Relaxed crystal structures

Ag3In (Fm-3m), relaxed in r2SCAN:
{"group": "Fm-3m", "cell": {"a": 6.651}, "sites": [["In", "4a", 0, 0, 0], ["Ag", "4b", 0.5, 0.5, 0.5], ["Ag", "8c", 0.25, 0.25, 0.25]]}
